Relaxed structures: P31c Si3N4(10-10) on P42/mnm SnO2(100)

1 cell of Si3N4(10-10) on 3 of SnO2(100), with [0001] along [01-1]; the film is strained by +4.9% and +0.2% in the plane and −1.7% along its normal. The learned potential PET-MAD placed the film on the substrate, for up to three pairs of terminations. DFT then relaxed up to 6 Å on each side of the interface, with the rest of the substrate held and the rest of the film rigid, and the same atoms of each slab alone.

The strained slab of P31c Si3N4(10-10) alone (48 N and 36 Si atoms), relaxed in r2SCAN+rVV10:
84
Lattice="3.2048 4.7519 0 -6.4097 4.7519 0 0 0 33.6" pbc="T T F"
N -3.904 5.728 6.819
N -2.824 2.994 6.962
N -0.29 1.736 7.094
Si -3.601 4.288 7.486
Si -5.159 6.53 7.496
Si -1.576 2.401 7.862
Si -0.66 5.33 9.001
N 0.885 5.986 9.023
N -4.667 7.178 9.047
N -0.805 3.67 9.059
N -3.882 4.392 9.236
N -1.845 6.435 9.487
Si -3.551 6.037 9.728
Si 0.485 3.038 10.086
Si -1.072 7.849 10.305
Si 1.332 5.995 10.691
N -0.205 1.64 10.942
N 0.963 4.336 11.213
N -3.011 2.436 11.311
N -3.933 6.093 11.419
N -2.253 8.42 11.463
Si -5.474 5.39 11.817
Si -3.044 7.175 12.42
Si 0.944 4.217 12.957
Si -0.183 7.08 12.999
N -1.739 6.283 13.211
N -0.547 3.537 13.53
N -5.753 5.586 13.512
N 1.052 5.909 13.489
N -4.151 7.964 13.508
N -3.346 3.905 13.801
Si -1.791 4.703 14.01
Si -0.659 1.841 14.053
Si -4.657 4.783 14.604
Si -3.891 7.751 15.205
N -3.877 6.028 15.572
N -2.337 8.43 15.598
N -1.416 4.829 15.699
N -0.654 1.981 15.791
N 1.377 4.013 16.081
Si -0.314 3.629 16.33
Si -2.699 5.423 16.722
Si 2.105 5.428 16.882
Si -1.914 8.381 17.282
N -3.426 4.009 17.527
N -2.259 6.73 17.811
N -6.226 4.832 17.9
N -0.735 3.677 18.015
N 0.929 6.027 18.039
Si -2.288 2.997 18.407
Si 0.148 4.782 19.009
Si 3.022 4.704 19.592
Si -2.261 6.593 19.55
N 1.466 3.907 19.805
N -2.549 3.21 20.105
N -0.947 5.588 20.101
N -3.752 5.913 20.123
N -2.152 8.285 20.082
N -0.142 1.529 20.395
Si 1.414 2.327 20.603
Si -3.864 4.217 20.646
Si -1.453 2.407 21.197
Si -0.676 5.382 21.787
N -0.663 3.66 22.147
N 0.865 6.079 22.195
N -4.617 7.188 22.296
N -3.851 4.338 22.395
N -1.812 6.388 22.659
Si -3.477 5.996 22.911
Si 0.519 3.092 23.296
Si -1.125 7.782 23.511
Si 1.246 6.025 23.882
N -0.248 1.668 24.114
N 0.912 4.379 24.366
N -2.412 8.42 24.547
N -3.068 2.428 24.552
Si -5.465 5.326 24.582
N -3.924 5.989 24.581
Si -3.184 7.15 25.756
Si 1.192 4.283 26.113
Si -0.347 6.542 26.115
N -1.893 6.463 26.5
N 1.982 3.001 26.652
N 0.929 5.743 26.766

The interface (48 N, 48 O, 36 Si and 24 Sn atoms), relaxed in r2SCAN+rVV10:
156
Lattice="3.2048 4.7519 0 -6.4097 4.7519 0 0 0 51.84" pbc="T T F"
O -0.001 1.725 6.527
O -3.206 6.477 6.527
O -0.001 6.477 6.527
Sn -1.603 2.321 7.561
Sn -4.808 7.073 7.561
Sn -1.603 7.073 7.561
O -3.205 3.425 8.421
O 0 3.425 8.421
O -3.205 8.177 8.421
O -4.809 5.725 9.078
O -1.604 5.725 9.078
O 1.601 5.725 9.078
Sn -0.001 0.005 9.963
Sn -3.206 4.757 9.963
Sn -0.001 4.757 9.963
O -4.809 3.822 10.871
O -1.604 3.822 10.871
O 1.601 3.822 10.871
O 0 1.451 11.422
O -3.205 6.203 11.422
O 0 6.203 11.422
Sn -1.602 2.376 12.335
Sn 1.602 2.376 12.335
Sn -1.602 7.128 12.335
O -3.205 3.299 13.259
O 0 3.3 13.259
O -3.205 8.052 13.259
O -4.807 5.676 13.787
O -1.602 5.676 13.787
O 1.602 5.676 13.787
Sn 0 0 14.711
Sn -3.205 4.752 14.711
Sn 0 4.752 14.711
O -4.807 3.828 15.635
O -1.602 3.828 15.635
O 1.602 3.828 15.635
O 0 1.452 16.163
O -3.205 6.204 16.163
O 0 6.204 16.163
Sn -1.602 2.376 17.087
Sn 1.602 2.376 17.087
Sn -1.602 7.128 17.087
O -3.205 3.299 18.011
O 0 3.3 18.011
O -3.205 8.052 18.011
O -4.807 5.676 18.539
O -1.602 5.676 18.539
O 1.602 5.676 18.539
Sn 0 0 19.463
Sn -3.205 4.752 19.463
Sn 0 4.752 19.463
O -4.819 3.774 20.306
O 1.6 3.809 20.343
O -1.586 3.816 20.377
O 0.037 6.168 20.94
O -0.011 1.416 20.984
O -3.233 6.139 20.99
Sn 1.567 2.455 21.839
Sn -1.583 7.09 21.78
Sn -1.595 2.396 21.911
O -3.246 3.45 22.518
O -3.164 8.137 22.602
O -0.002 3.374 22.807
O -4.822 5.84 23.361
O 1.526 5.828 23.494
O -1.521 5.942 23.496
Sn -3.119 4.823 23.936
Sn 3.144 4.756 24.042
Sn -0.008 4.487 24.696
O -1.835 3.717 24.924
O 1.801 3.73 25.039
O -4.741 4.054 25.031
Si -4.439 4.361 26.614
N -0.33 4.831 26.905
N -3.197 5.596 26.868
N -5.639 5.463 27.257
N -1.238 7.599 27.332
Si -1.556 5.881 27.365
N 1.92 3.468 27.73
Si -4.373 6.543 27.833
Si 0.514 4.322 28.353
Si 2.941 4.679 28.391
N 1.6 5.586 29.042
Si -1.156 7.655 29.062
N -1.398 5.921 29.165
N -2.842 3.535 29.515
N -4.062 6.203 29.509
N -0.015 3.09 29.579
N -2.43 8.672 29.562
Si -1.586 2.361 29.908
Si -2.73 5.217 30.013
Si 1.261 2.297 30.547
Si -2.73 8.87 31.214
N 0.493 1.079 31.562
N -1.946 2.282 31.63
N 2.123 3.421 31.556
N -2.689 5.12 31.745
N -1.56 7.837 32.04
Si -3.073 3.469 32.289
Si -0.688 1.675 32.681
Si -2.287 6.423 32.841
Si 1.732 3.469 33.241
N 0.039 3.089 33.486
N 2.077 5.12 33.77
N -3.571 7.018 33.859
N -2.652 3.421 33.974
N -1.111 5.823 33.998
Si -1.099 4.102 34.366
Si -0.331 7.068 34.968
Si 2.078 5.257 35.509
Si -3.204 7.146 35.551
N -1.649 7.943 35.763
N 1.97 3.565 36.041
N 0.365 1.185 36.082
N -0.838 3.889 36.064
N 0.764 6.262 36.06
N -3.246 5.569 36.353
Si 0.477 2.881 36.605
Si -4.801 4.771 36.562
Si -1.935 4.692 37.156
Si 0.504 6.475 37.757
N -2.715 3.446 38.124
N -1.05 5.796 38.15
N 0.472 2.741 38.343
N -5.176 4.645 38.251
N 1.645 5.461 38.633
Si 0.131 1.093 38.883
Si -3.893 4.051 39.275
Si 0.918 4.046 39.434
Si -1.473 5.845 39.834
N -3.166 5.465 40.079
N -1.128 7.496 40.363
N 2.097 3.438 40.533
N -0.366 4.642 40.452
N 0.524 1.039 40.559
Si -4.335 6.489 40.906
Si 2.854 4.656 41.536
Si -1.136 7.623 42.082
Si 0.003 4.715 42.192
N 1.593 5.426 42.483
N -1.248 5.931 42.591
N -4.051 6.316 42.575
N -2.477 8.595 42.594
N -3.036 3.632 42.888
Si -2.77 5.294 43.027
N -0.034 3.191 43.077
Si 1.304 2.316 43.738
Si -1.126 1.856 43.76
Si -2.758 8.963 44.256
N 0.331 1.104 44.459
Si -3.091 3.402 44.69
N -3.994 7.816 44.849
N -2.773 5.188 44.858
N -2.138 2.154 45.027
N -1.552 8.008 45.173
Si -2.707 6.784 45.253

The strained slab of P31c Si3N4(10-10) alone (48 N and 36 Si atoms), relaxed in r2SCAN+rVV10:
84
Lattice="3.2048 4.7519 0 -6.4097 4.7519 0 0 0 32" pbc="T T F"
Si -4.29 4.421 6.758
N -3.133 5.64 6.879
N -0.511 4.553 7.013
N -5.573 5.453 7.198
N -1.155 7.584 7.187
Si -1.468 5.804 7.36
N 1.955 3.489 7.592
Si -4.34 6.589 7.792
Si 0.498 4.245 8.283
Si 2.93 4.706 8.305
N 1.587 5.583 8.959
Si -1.149 7.703 9.007
N -1.419 6.032 9.156
N 0.011 3.056 9.549
N -2.83 3.576 9.453
N -4.066 6.228 9.463
N -2.436 8.711 9.484
Si -1.583 2.36 9.835
Si -2.719 5.261 9.968
Si 1.261 2.29 10.517
Si -2.73 8.876 11.151
N 0.503 1.074 11.529
N 2.129 3.427 11.503
N -1.944 2.293 11.564
N -2.692 5.132 11.694
N -1.559 7.848 11.983
Si -3.073 3.48 12.232
Si -0.688 1.685 12.624
Si -2.287 6.433 12.784
Si 1.732 3.479 13.184
N 0.04 3.1 13.428
N 2.078 5.131 13.713
N -3.57 7.029 13.802
N -2.651 3.432 13.916
N -1.111 5.834 13.941
Si -1.099 4.112 14.309
Si -0.33 7.078 14.911
Si 2.079 5.268 15.452
Si -3.203 7.157 15.494
N -1.648 7.953 15.706
N 0.365 1.195 16.024
N 1.971 3.575 15.984
N -0.838 3.899 16.007
N 0.765 6.273 16.002
N -3.245 5.579 16.296
Si 0.478 2.892 16.548
Si -4.8 4.782 16.505
Si -1.934 4.702 17.099
Si 0.504 6.486 17.7
N -2.715 3.456 18.067
N -1.049 5.807 18.093
N -5.176 4.656 18.194
N 0.473 2.752 18.286
N 1.646 5.472 18.576
Si 0.132 1.104 18.825
Si -3.893 4.061 19.217
Si 0.918 4.057 19.377
Si -1.473 5.855 19.777
N -3.165 5.476 20.022
N -1.127 7.507 20.306
N -0.365 4.653 20.395
N 0.525 1.049 20.502
N 2.098 3.449 20.476
Si -4.335 6.5 20.849
Si 2.855 4.666 21.479
Si -1.136 7.634 22.025
Si 0.003 4.725 22.135
N 1.593 5.436 22.426
N -1.247 5.941 22.533
N -4.051 6.327 22.518
N -2.477 8.606 22.536
N -3.035 3.643 22.831
N -0.034 3.201 23.02
Si -2.769 5.305 22.969
Si -1.125 1.866 23.702
Si 1.304 2.327 23.68
Si -2.758 8.973 24.199
N 0.331 1.114 24.401
Si -3.09 3.413 24.632
N -2.773 5.198 24.801
N -3.993 7.827 24.791
N -2.138 2.165 24.97
N -1.552 8.018 25.116
Si -2.707 6.794 25.196
